Relaxed structures: amorphous SiO2/HfO2 with an oxide layer of 75% Gd and 25% P

Each slab has the added oxide between SiO2 below and HfO2 above. Learned potentials melted, quenched and relaxed it. DFT then relaxed only its middle, for up to 12 steps.

A slab (Gd6Hf24O110P2Si24), relaxed in r2SCAN:
166
Lattice="10.5 0 0 0 10.5 0 0 0 30" pbc="T T F"
O 0.493 5.216 5.427
O 2.573 7.153 5.615
O 10.473 7.84 5.87
O 10.097 2.412 6.03
Si 1.056 6.641 6.052
O 5.292 7.533 6.134
O 3.752 9.564 6.167
O 7.954 8.522 6.28
Si 0.107 3.94 6.419
O 7.368 5.939 6.495
Si 3.743 7.962 6.467
O 5.491 1.182 6.633
Si 6.806 7.455 6.75
Si 9.496 8.738 6.822
O 10.063 10.273 6.757
O 2.925 1.389 6.906
Si 4.159 0.345 7.059
Si 9.605 1.288 7.139
O 1.523 3.655 7.123
O 8.011 1.134 7.167
O 6.892 3.44 7.287
O 9.396 4.462 7.356
Si 7.82 4.749 7.52
Si 6.64 1.864 7.564
O 1.114 6.364 7.644
Si 2.595 2.684 7.796
O 3.295 7.754 8.031
O 3.906 3.559 8.116
O 6.683 7.696 8.362
O 9.544 8.254 8.383
O 10.08 1.79 8.633
O 5.128 5.672 8.584
O 4.412 10.347 8.595
Si 2.109 6.927 8.776
O 7.615 5.301 9.038
O 6.284 1.548 9.13
O 2.072 2.208 9.233
Si 4.027 4.717 9.236
Si 6.416 6.373 9.246
O 2.724 5.64 9.52
Si 5.268 0.48 9.82
Si 10.147 7.827 9.792
O 1.271 7.894 9.763
Si 0.618 1.966 9.902
O 9.786 6.362 10.406
O 5.876 9.671 10.524
O 4.271 4.001 10.663
O 6.229 7.019 10.73
O 9.405 8.878 10.74
O 0.543 0.691 10.898
O 4.537 1.365 10.944
O 0.455 3.264 10.891
Si 6.066 8.435 11.517
Si 4.675 2.801 11.689
O 7.873 5.137 11.794
Si 9.28 5.893 11.869
O 6.113 3.245 12.202
Si 8.936 8.812 12.266
O 7.337 8.867 12.434
Si 0.467 0.502 12.533
Si 0.532 3.505 12.513
O 4.824 8.225 12.557
O 10.24 4.913 12.691
O 9.219 7.269 12.82
Si 7.352 4.019 12.879
O 9.689 10.046 12.93
O 3.798 2.539 13.027
O 0.247 2.016 13.161
O 8.402 2.874 13.219
O 1.786 10.377 13.151
O 1.798 3.974 13.408
P 4.805 8.321 14.135
Si 3.094 3.438 14.232
O 7.073 4.852 14.249
O 3.361 7.837 14.503
O 4.878 9.792 14.521
O 5.91 7.495 14.714
O 3.978 4.64 14.764
Gd 2.94 0.26 14.867
Gd 8.889 2.423 15.237
Gd 8.109 6.897 15.25
O 9.585 0.425 15.409
O 2.87 2.352 15.439
O 10.347 7.832 15.439
Hf 1.82 7.481 15.741
O 9.428 4.973 15.904
Gd 5.751 4.282 15.954
O 1.681 9.43 16.204
O 0.411 3.064 16.314
O 1.379 5.484 16.282
O 7.074 2.537 16.5
P 0.189 4.542 16.59
Hf 9.997 9.565 16.58
O 7.007 5.875 16.758
O 8.196 8.659 16.896
O 2.901 7.339 17.464
O 0.438 0.309 18.128
O 3.307 0.578 18.127
Gd 1.968 2.25 18.114
O 8.434 0.631 18.242
O 0.254 4.611 18.168
O 0.473 7.575 18.228
O 5.702 4.096 18.334
O 2.978 4.211 18.327
O 5.924 0.524 18.354
Hf 7.17 2.246 18.545
O 8.275 3.984 18.508
O 6.203 7.604 18.54
Gd 2.083 9.298 18.513
Hf 7.183 9.435 18.509
Hf 1.982 5.901 18.587
Hf 7.091 5.65 18.686
Hf 4.543 0.63 19.82
Hf 9.819 0.575 19.817
O 8.729 6.044 19.824
O 8.75 9.169 19.757
Hf 9.709 3.98 19.921
Hf 4.405 4.053 19.88
O 3.494 6.094 19.898
O 3.415 2.321 20.013
Hf 4.832 7.636 19.988
Hf 9.991 7.595 19.952
O 3.649 9.232 19.998
O 0.615 2.397 20.052
O 8.637 2.237 20.157
O 5.927 2.364 20.273
O 0.801 5.854 20.336
O 5.948 5.768 20.396
O 0.722 9.356 20.386
O 6.108 9.386 20.381
O 4.845 0.598 21.993
O 10.095 0.595 21.989
O 4.845 4.101 21.995
O 10.096 4.096 21.985
O 4.844 7.598 21.996
O 10.094 7.595 21.986
O 2.125 0.594 22.193
O 7.374 0.594 22.179
O 2.126 4.093 22.189
O 7.375 4.094 22.181
O 2.125 7.596 22.191
O 7.371 7.592 22.187
Hf 1.012 2.344 22.474
Hf 6.26 2.344 22.471
Hf 1.012 5.844 22.471
Hf 6.257 5.842 22.478
Hf 1.011 9.343 22.474
Hf 6.26 9.344 22.473
Hf 3.599 0.594 23.581
Hf 8.845 0.592 23.571
Hf 3.597 4.094 23.582
Hf 8.848 4.091 23.57
Hf 3.597 7.594 23.583
Hf 8.848 7.59 23.572
O 4.895 2.347 23.947
O 10.143 2.347 23.945
O 10.143 5.841 23.942
O 10.144 9.34 23.945
O 2.452 2.344 24.006
O 7.701 2.342 23.994
O 2.451 5.845 24.002
O 4.894 5.845 23.957
O 7.702 5.84 24
O 2.453 9.345 24.006
O 4.896 9.347 23.951
O 7.703 9.345 23.995

A slab (Gd6Hf24O110P2Si24), relaxed in r2SCAN:
166
Lattice="10.5 0 0 0 10.5 0 0 0 29" pbc="T T F"
O 1.396 0.926 5.005
O 4.021 1.155 5.047
O 2.792 8.955 5.052
O 6.609 2.054 5.201
O 0.823 3.657 5.311
Si 2.76 0.124 5.466
O 9.337 1.757 5.453
O 4.261 6.503 5.503
O 4.731 3.863 5.576
Si 0.438 2.083 5.696
Si 5.057 2.26 5.733
O 1.676 6.366 5.9
Si 2.963 7.455 5.883
O 9.622 5.495 6.112
Si 7.914 2.068 6.206
Si 0.707 5.04 6.249
Si 5.08 5.308 6.301
O 6.716 5.609 6.313
O 8.079 3.522 6.91
Si 8.201 5.135 6.882
O 2.84 0.066 7.085
O 0.707 1.94 7.278
O 5.08 1.998 7.346
O 7.493 1.018 7.397
O 3.342 8.028 7.36
O 5.368 9.921 7.66
O 1.086 4.467 7.762
O 4.499 5.243 7.83
Si 3.788 9.513 7.853
Si 6.01 0.874 8.075
O 8.447 5.785 8.339
Si 0.792 3.009 8.48
O 9.906 2.778 9.313
O 3.613 9.39 9.449
O 1.949 2.691 9.529
Si 4.565 5.288 9.45
O 8.423 8.119 9.485
O 5.951 1.382 9.627
Si 9.004 6.56 9.643
O 0.16 6.797 9.745
O 8.784 0.343 9.943
O 5.665 4.143 9.949
O 4.713 6.862 9.911
O 3.166 4.886 10.105
Si 9.118 1.868 10.368
Si 3.912 8.175 10.494
Si 8.846 9.309 10.491
Si 6.21 2.719 10.559
O 7.829 2.747 10.745
Si 2.317 3.688 10.767
O 10.399 9.076 10.943
O 8.585 5.783 10.964
Si 0.771 7.647 11.015
O 2.397 7.805 11.018
O 1.093 4.291 11.565
O 4.959 8.861 11.56
O 3.213 2.772 11.734
O 10.029 1.78 11.776
O 7.804 9.194 11.772
O 5.689 2.497 12.089
O 0.262 7.061 12.441
Si 6.34 8.611 12.383
Gd 9.798 4.877 12.506
O 6.532 7.084 12.712
Si 4.351 3.075 12.834
P 9.994 1.243 13.236
O 4.549 4.66 13.177
O 10.461 10.341 13.414
O 8.447 1.263 13.605
Gd 9.498 8.343 13.803
O 6.31 9.499 13.779
O 0.288 2.217 14.092
O 7.926 3.616 14.09
Gd 6.513 5.498 14.123
O 8.713 6.207 14.118
O 3.778 2.515 14.243
O 0.54 5.129 14.518
Gd 2.763 4.919 14.708
P 7.841 2.243 14.777
O 6.46 1.827 15.153
Si 9.859 5.933 15.32
O 3.303 6.965 15.322
Si 6.475 9.126 15.347
O 6.045 7.524 15.449
O 10.296 7.465 15.613
Gd 4.099 1.212 15.944
O 8.886 2.006 15.886
O 8.019 9.366 15.859
O 5.099 5.291 15.964
Hf 0.469 2.106 16.215
Si 4.658 6.884 16.164
O 5.386 9.855 16.293
O 1.85 0.629 16.375
O 1.863 3.58 16.352
O 9.102 4.97 16.353
O 4.045 2.503 17.664
O 4.659 7.582 17.652
O 10.348 0.673 17.792
Hf 8.648 9.907 17.804
O 10.45 3.144 17.952
O 7.329 3.179 18.007
Gd 5.403 4.3 18.046
O 6.992 0.51 18.077
O 3.386 5.406 18.07
O 7.154 5.764 18.076
O 0.229 5.694 18.174
Hf 1.566 9.907 18.162
O 3.603 10.438 18.235
Hf 1.735 4.349 18.265
Hf 8.786 4.568 18.27
O 7.383 8.559 18.543
O 10.218 8.736 18.527
Hf 5.471 9.564 18.454
O 2.09 8.115 19.023
Hf 3.742 1.698 19.491
Hf 3.659 6.879 19.477
Hf 0.289 7.07 19.546
Hf 7.134 1.915 19.57
Hf 10.438 1.859 19.6
O 1.949 2.85 19.565
Hf 6.918 6.947 19.609
O 5.348 2.88 19.835
O 1.611 0.363 19.894
O 8.859 0.475 19.935
O 8.89 3.115 19.945
O 5.217 8.206 19.925
O 5.381 0.396 20.038
O 5.325 5.659 19.997
O 8.875 6.061 19.958
O 1.873 5.752 20.079
O 0.094 1.621 21.666
O 3.604 1.621 21.668
O 7.094 1.621 21.668
O 0.099 6.872 21.665
O 3.602 6.87 21.667
O 7.096 6.871 21.667
O 0.099 4.341 21.855
O 3.601 4.34 21.857
O 7.103 4.341 21.858
O 0.094 9.592 21.869
O 3.598 9.591 21.866
O 7.093 9.59 21.867
Hf 1.846 0.203 22.15
Hf 1.85 5.455 22.143
Hf 5.351 5.457 22.143
Hf 8.85 5.455 22.145
Hf 5.346 0.208 22.155
Hf 8.843 0.204 22.152
Hf 0.097 2.868 23.249
Hf 3.598 2.869 23.25
Hf 7.098 2.869 23.252
Hf 0.095 8.114 23.255
Hf 3.597 8.116 23.255
Hf 7.093 8.115 23.256
O 1.847 1.569 23.622
O 5.347 1.573 23.631
O 8.844 1.569 23.625
O 1.846 6.816 23.621
O 5.347 6.818 23.625
O 8.847 6.818 23.623
O 1.847 4.011 23.668
O 5.349 4.015 23.67
O 8.851 4.013 23.674
O 1.846 9.258 23.678
O 5.344 9.262 23.684
O 8.842 9.259 23.679

A slab (Gd6Hf24O110P2Si24), relaxed in r2SCAN:
166
Lattice="10.5 0 0 0 10.5 0 0 0 29" pbc="T T F"
O 1.267 0.123 5.021
O 0.49 7.967 5.125
O 6.557 0.323 5.215
O 2.345 2.781 5.193
O 3.813 0.568 5.333
O 9.202 10.196 5.262
O 9.549 5.747 5.514
O 5.148 8.707 5.622
Si 0.176 9.542 5.593
Si 2.338 1.19 5.65
O 1.743 5.409 5.678
O 7.135 4.186 5.839
O 4.388 4.452 5.906
Si 0.481 6.482 5.911
O 7.004 6.656 5.934
Si 5.132 10.328 5.878
Si 2.765 4.144 6.048
Si 7.849 10.387 6.146
Si 8.097 5.47 6.215
Si 6.256 7.944 6.553
Si 5.749 4.013 6.729
O 7.51 8.94 6.817
O 1.971 1.234 7.234
O 0.181 9.492 7.207
O 5.652 2.505 7.283
O 7.8 0.941 7.408
O 5.297 0.058 7.504
O 0.517 6.892 7.485
O 2.685 3.723 7.618
O 8.501 5.274 7.79
O 5.387 7.601 7.884
Si 6.307 1.23 8.055
O 5.978 4.854 8.12
Si 0.326 8.301 8.275
Si 2.272 2.344 8.364
Si 7.321 5.364 8.93
O 0.856 2.608 9.168
O 9.51 8.159 9.177
O 1.583 8.641 9.257
O 3.309 1.698 9.437
Si 5.584 7.637 9.488
O 6.547 1.009 9.643
O 6.994 6.823 9.58
O 7.945 4.598 10.211
O 4.4 6.84 10.202
O 5.684 9.108 10.189
Si 0.533 3.118 10.677
O 0.06 4.683 10.672
Si 6.719 10.261 10.715
Si 9.236 8.308 10.768
Si 1.615 8.91 10.854
O 8.109 9.451 10.919
Si 2.902 1.36 10.973
Si 9.08 5.186 11.237
O 2.257 10.383 11.206
O 1.924 2.591 11.435
O 9.046 6.81 11.386
O 0.103 8.916 11.434
Si 3.542 6.525 11.544
O 9.933 2.393 11.629
O 2.992 5.046 11.589
O 2.45 7.79 11.643
O 4.14 1.493 11.958
O 6.458 0.474 12.149
O 8.838 4.495 12.68
O 4.445 6.791 12.883
Si 5.304 1.141 13.065
Si 9.68 3.135 13.109
Gd 2.9 3.683 13.377
O 0.604 3.787 13.709
O 5.315 2.47 13.977
O 6.988 7.736 14.101
O 4.866 0.029 14.178
O 2.316 1.691 14.242
O 9.163 2.14 14.221
Gd 2.562 10.06 14.329
O 2.471 5.778 14.36
Si 3.838 6.639 14.384
O 9.417 7.623 14.973
P 7.921 7.067 15.07
O 3.791 8.089 15.084
Gd 0.289 5.622 15.237
O 8.143 5.567 15.199
O 4.954 5.673 15.19
O 0.57 10.172 15.319
Gd 0.456 2.043 15.564
O 3.58 3.663 15.766
Hf 4.699 1.749 15.938
Gd 5.661 9.055 15.854
O 3.315 0.285 16.246
P 4.636 4.649 16.335
O 10.245 3.956 16.379
O 1.303 7.339 16.395
O 7.371 7.637 16.42
Hf 10.436 8.75 16.418
O 6.31 0.695 16.575
O 5.842 3.724 16.59
Gd 8.209 4.212 17.235
O 4.184 5.475 17.53
O 1.004 1.635 17.8
O 9.309 6.214 17.782
O 8.992 9.273 17.798
O 4.086 1.946 17.892
O 8.637 2.029 17.91
O 3.658 9.077 18.058
O 6.368 9.065 18.134
O 1.12 9.211 18.061
Hf 7.6 0.343 18.266
Hf 2.651 0.404 18.269
O 6.759 5.697 18.287
Hf 2.378 7.372 18.295
O 1.523 5.608 18.482
Hf 7.711 7.415 18.484
Hf 10.232 1.979 19.317
O 9.871 3.927 19.525
Hf 10.391 5.841 19.47
Hf 5.157 5.476 19.555
O 3.972 7.186 19.599
Hf 4.971 9.063 19.614
Hf 4.896 2.333 19.716
Hf 10.334 9.255 19.668
O 9.094 0.357 19.778
O 3.884 0.391 19.884
O 6.435 0.577 19.857
O 3.858 3.972 19.873
O 9.18 7.582 19.895
O 1.193 0.434 20.026
O 6.398 3.751 19.993
O 1.248 7.596 20.015
O 6.44 7.49 20.108
O 0.104 2.187 21.678
O 5.35 2.193 21.683
O 0.095 5.691 21.682
O 5.347 5.687 21.669
O 0.097 9.181 21.684
O 5.35 9.182 21.677
O 2.628 2.185 21.877
O 7.877 2.189 21.872
O 2.621 5.686 21.87
O 7.875 5.689 21.881
O 2.625 9.185 21.872
O 7.876 9.19 21.885
Hf 1.513 0.435 22.163
Hf 6.764 0.439 22.167
Hf 1.511 3.936 22.161
Hf 6.761 3.939 22.162
Hf 1.507 7.436 22.166
Hf 6.763 7.438 22.162
Hf 4.096 2.186 23.266
Hf 9.347 2.189 23.261
Hf 4.098 5.686 23.253
Hf 9.346 5.688 23.269
Hf 4.096 9.183 23.259
Hf 9.348 9.187 23.271
O 0.141 0.438 23.634
O 5.389 0.436 23.635
O 0.141 3.939 23.634
O 5.39 3.943 23.634
O 0.14 7.438 23.644
O 5.389 7.433 23.63
O 2.95 0.434 23.69
O 8.201 0.445 23.695
O 2.949 3.938 23.687
O 8.199 3.937 23.691
O 2.949 7.436 23.686
O 8.198 7.439 23.696

A slab (Gd6Hf24O110P2Si24), relaxed in r2SCAN:
166
Lattice="10.5 0 0 0 10.5 0 0 0 30" pbc="T T F"
O 7.506 3.908 5.32
O 5.923 6.235 5.51
O 10.264 2.8 5.598
Si 8.931 3.667 6.106
Si 6.281 4.722 6.081
O 3.517 6.931 6.139
O 1.143 0.468 6.228
O 2.437 2.69 6.234
O 4.933 3.802 6.153
O 5.306 8.948 6.152
O 4.754 1.205 6.445
O 9.44 5.187 6.416
Si 5.055 7.336 6.375
Si 0.943 2.064 6.513
O 1.452 8.335 6.634
Si 3.985 2.627 6.782
O 1.377 5.684 6.959
Si 2.263 7.018 7.142
Si 4.836 10.209 7.11
Si 1.723 9.815 7.213
O 8.547 2.899 7.489
O 3.308 9.922 7.538
O 6.855 5.044 7.571
Si 10.419 5.594 7.637
O 5.298 7.05 7.963
O 0.447 2.175 8.083
O 3.798 2.827 8.387
O 10.167 6.987 8.414
O 5.816 10.239 8.416
Si 6.586 6.3 8.555
O 7.691 7.498 8.62
O 1.031 9.946 8.634
Si 9.658 3 8.668
O 2.628 7.058 8.722
O 10.247 4.505 8.82
Si 9.041 7.47 9.478
Si 4.195 3.03 9.917
O 9.378 8.972 9.908
O 6.489 5.649 10.034
Si 0.364 9.579 10.03
Si 6.333 10.235 9.954
O 9.301 2.506 10.17
O 5.692 2.71 10.306
O 3.912 4.579 10.338
Si 2.441 7.414 10.3
O 7.537 0.631 10.409
O 6.338 8.66 10.511
O 3.118 2.093 10.707
O 8.874 6.44 10.732
O 1.25 8.418 10.688
O 3.784 8.146 10.808
O 0.283 0.373 10.971
O 5.077 0.059 11.125
O 2.159 6.125 11.246
Si 7.534 5.686 11.266
Si 10.155 1.788 11.356
Si 5.004 8.953 11.419
Si 3.308 5.103 11.738
Gd 6.933 2.138 11.874
O 0.835 2.728 11.867
Si 2.405 2.408 12.109
O 7.746 4.299 12.063
O 6.89 6.591 12.478
O 9.139 1.618 12.645
O 4.349 5.936 12.646
O 3.001 3.81 12.657
O 5.197 8.489 12.987
O 2.646 1.153 13.086
Si 5.464 6.884 13.229
O 8.299 9.928 13.805
Si 9.315 0.608 13.963
O 0.369 0.328 14.16
Si 1.996 0.454 14.396
O 6.982 2.779 14.441
Gd 7.672 5.22 14.411
O 1.163 4.92 14.526
O 2.529 9.447 14.65
O 5.862 6.658 14.76
O 8.601 7.102 14.868
Gd 7.008 8.753 15.108
O 8.899 1.488 15.376
O 6.536 0.535 15.6
P 7.304 1.82 15.605
O 2.181 1.391 15.682
P 1.678 5.128 15.891
O 1.494 6.729 16.226
O 3.114 4.742 16.258
Hf 2.423 8.515 16.377
O 8.216 4.977 16.526
Gd 9.537 6.811 16.746
O 0.686 4.515 16.944
O 7.202 2.521 16.97
O 4.262 8.959 16.967
O 0.881 9.541 17.047
Gd 0.667 1.389 17.12
O 7.827 8.545 17.093
Hf 7.957 4.004 18.235
Gd 4.043 4.073 18.195
O 2.142 2.702 18.46
O 9.717 2.799 18.476
O 6.161 4.965 18.656
O 2.452 8.111 18.664
O 2.5 0.143 18.803
O 9.626 0.162 18.753
O 9.484 5.396 18.765
O 9.719 8.061 18.79
O 2.432 5.342 18.879
Hf 7.968 9.32 18.866
Hf 4.208 9.381 18.889
O 6.09 10.287 18.855
Hf 0.74 4.147 19.053
Hf 0.824 9.276 19.205
O 4.44 2.412 19.764
O 7.588 2.509 19.857
O 4.585 7.703 19.916
O 7.543 7.727 19.994
Hf 2.546 1.546 20.228
Hf 9.466 1.554 20.238
Hf 6.045 1.262 20.287
Hf 6.076 6.255 20.26
Hf 2.64 6.716 20.255
Hf 9.509 6.68 20.323
O 0.742 2.634 20.519
O 0.87 7.816 20.608
O 0.792 0.124 20.747
O 4.246 0.066 20.745
O 7.876 0.099 20.741
O 0.692 5.343 20.735
O 4.281 5.335 20.754
O 7.851 5.334 20.791
O 2.543 1.263 22.385
O 6.044 1.267 22.385
O 9.544 1.262 22.386
O 2.542 6.511 22.369
O 6.04 6.515 22.368
O 9.546 6.511 22.372
O 2.543 3.981 22.569
O 6.045 3.986 22.572
O 9.547 3.981 22.567
O 2.542 9.236 22.576
O 6.044 9.24 22.579
O 9.542 9.236 22.576
Hf 4.293 5.097 22.85
Hf 7.797 5.098 22.848
Hf 0.795 5.098 22.851
Hf 4.293 10.35 22.867
Hf 0.793 10.35 22.867
Hf 7.794 10.351 22.869
Hf 2.544 2.513 23.967
Hf 6.045 2.515 23.966
Hf 9.546 2.515 23.966
Hf 2.542 7.757 23.958
Hf 6.043 7.758 23.958
Hf 9.543 7.759 23.959
O 0.797 1.216 24.343
O 4.294 1.216 24.342
O 7.794 1.218 24.344
O 0.796 6.462 24.327
O 4.292 6.46 24.326
O 7.792 6.463 24.322
O 0.793 3.66 24.385
O 4.293 3.659 24.383
O 7.797 3.66 24.381
O 0.791 8.903 24.389
O 4.291 8.902 24.387
O 7.794 8.903 24.391

A slab (Gd6Hf24O110P2Si24), relaxed in r2SCAN:
166
Lattice="10.5 0 0 0 10.5 0 0 0 29" pbc="T T F"
O 0.204 5.249 5.046
O 2.096 7.242 5.18
O 9.776 2.42 5.301
O 7.091 1.838 5.447
O 10 7.893 5.402
O 7.37 8.236 5.385
O 4.869 7.239 5.516
O 8.949 10.359 5.51
Si 0.604 6.722 5.667
Si 8.625 1.405 5.933
Si 10.411 3.842 5.883
Si 3.409 7.758 6.024
Si 8.78 8.806 5.983
O 3.461 9.398 6.049
O 4.255 3.054 6.051
Si 6.324 7.329 6.237
Si 5.748 2.313 6.334
O 7.015 5.874 6.426
O 1.421 3.504 6.466
O 9.135 4.276 6.796
O 5.224 0.851 6.856
O 2.651 1.291 7.042
Si 2.862 2.906 6.973
Si 3.783 0.12 7.08
O 6.499 3.457 7.206
Si 7.624 4.631 7.25
O 0.657 6.54 7.284
O 3.221 7.095 7.502
O 8.755 1.414 7.576
O 8.639 8.682 7.632
O 6.136 8.044 7.701
Si 1.826 6.92 8.326
O 3.176 3.6 8.431
O 3.758 9.966 8.541
Si 7.291 8.768 8.591
O 7.843 4.937 8.814
O 7.026 10.352 8.839
O 1.611 8.397 9.012
Si 8.115 1.038 9.066
O 2.037 5.792 9.447
O 7.467 2.422 9.614
Si 2.607 9.544 9.646
Si 2.844 4.421 9.739
O 7.59 7.893 9.914
Si 8.142 3.85 9.972
O 9.749 3.652 10.067
O 1.756 0.321 10.229
O 8.992 0.459 10.321
O 1.862 3.437 10.517
O 4.159 4.704 10.64
O 3.326 8.922 10.928
Si 0.408 3.527 11.163
O 7.628 4.359 11.4
Si 7.258 8.085 11.478
O 5.824 8.772 11.549
Si 1.267 0.686 11.752
Si 9 0.008 11.925
O 0.362 2.128 11.972
O 0.397 4.832 12.139
Si 4.325 8.473 12.093
Si 4.212 5.267 12.163
O 4.167 6.849 12.166
O 8.362 9.002 12.186
O 0.074 10.173 12.203
O 7.303 6.746 12.413
Si 7.134 5.141 12.699
O 2.334 0.87 12.9
O 5.551 4.757 12.938
O 8.262 0.941 12.98
O 2.951 4.677 12.99
Si 1.432 5.095 13.37
O 4.139 9.096 13.525
O 1.42 6.693 13.717
O 7.835 4.83 14.094
Gd 1.24 1.915 14.485
O 0.964 4.166 14.578
Gd 7.8 1.205 15.12
Gd 7.794 7.709 15.12
O 9.782 2.159 15.247
O 5.689 6.95 15.191
P 1.108 7.242 15.185
O 1.466 8.696 15.214
O 5.316 1.449 15.371
O 10.171 6.812 15.446
Gd 3.907 8.212 15.423
Gd 9.434 4.367 15.712
O 2.955 2.274 15.911
Gd 6.037 4.822 15.882
O 2.199 6.51 16.052
O 7.809 9.677 16.078
P 4.114 1.286 16.233
O 7.524 3.129 16.282
O 3.556 10.338 16.345
O 7.82 6.009 16.397
O 4.289 1.687 17.73
O 3.817 4.627 17.823
O 3.765 8.024 17.814
O 9.117 1.099 17.906
O 1.285 4.523 17.968
O 9.091 4.502 18
O 6.542 8.041 18.041
O 9.022 8.002 18.018
O 6.67 1.015 18.073
O 1.555 1.071 18.056
O 6.474 4.629 18.109
O 1.282 8.076 18.09
Hf 2.528 6.301 18.227
Hf 7.89 9.79 18.195
Hf 7.862 2.759 18.314
Hf 2.603 2.937 18.297
Hf 2.477 9.707 18.256
Hf 7.859 6.332 18.412
O 4.055 9.957 19.449
Hf 5.302 1.123 19.534
Hf 10.468 1.071 19.469
Hf 10.449 4.53 19.54
Hf 5.18 8.103 19.466
Hf 10.384 8.051 19.54
Hf 5.099 4.622 19.552
O 4.009 6.365 19.674
O 9.337 9.841 19.686
O 9.329 2.777 19.786
O 3.992 2.869 19.779
O 9.321 6.268 19.826
O 1.339 2.846 19.94
O 1.339 6.27 19.925
O 6.56 2.82 19.956
O 6.52 6.348 20.005
O 1.34 9.814 19.963
O 6.551 9.81 19.957
O 0.169 1.074 21.625
O 5.418 1.072 21.626
O 0.169 4.572 21.623
O 5.418 4.573 21.628
O 0.168 8.078 21.624
O 5.419 8.072 21.624
O 2.697 1.077 21.82
O 7.947 1.07 21.825
O 2.697 4.576 21.822
O 7.945 4.569 21.822
O 2.696 8.078 21.817
O 7.946 8.074 21.823
Hf 1.583 2.826 22.108
Hf 6.831 2.82 22.111
Hf 1.583 6.327 22.105
Hf 6.832 6.321 22.11
Hf 1.58 9.827 22.106
Hf 6.832 9.822 22.111
Hf 4.166 1.074 23.211
Hf 9.42 1.071 23.213
Hf 4.168 4.574 23.213
Hf 9.419 4.571 23.209
Hf 4.166 8.075 23.208
Hf 9.419 8.074 23.211
O 0.214 2.825 23.581
O 3.021 2.826 23.637
O 5.463 2.822 23.585
O 8.272 2.823 23.638
O 0.215 6.326 23.578
O 3.022 6.327 23.632
O 5.465 6.326 23.584
O 8.274 6.321 23.633
O 0.21 9.827 23.581
O 3.016 9.826 23.636
O 5.457 9.822 23.579
O 8.267 9.823 23.644
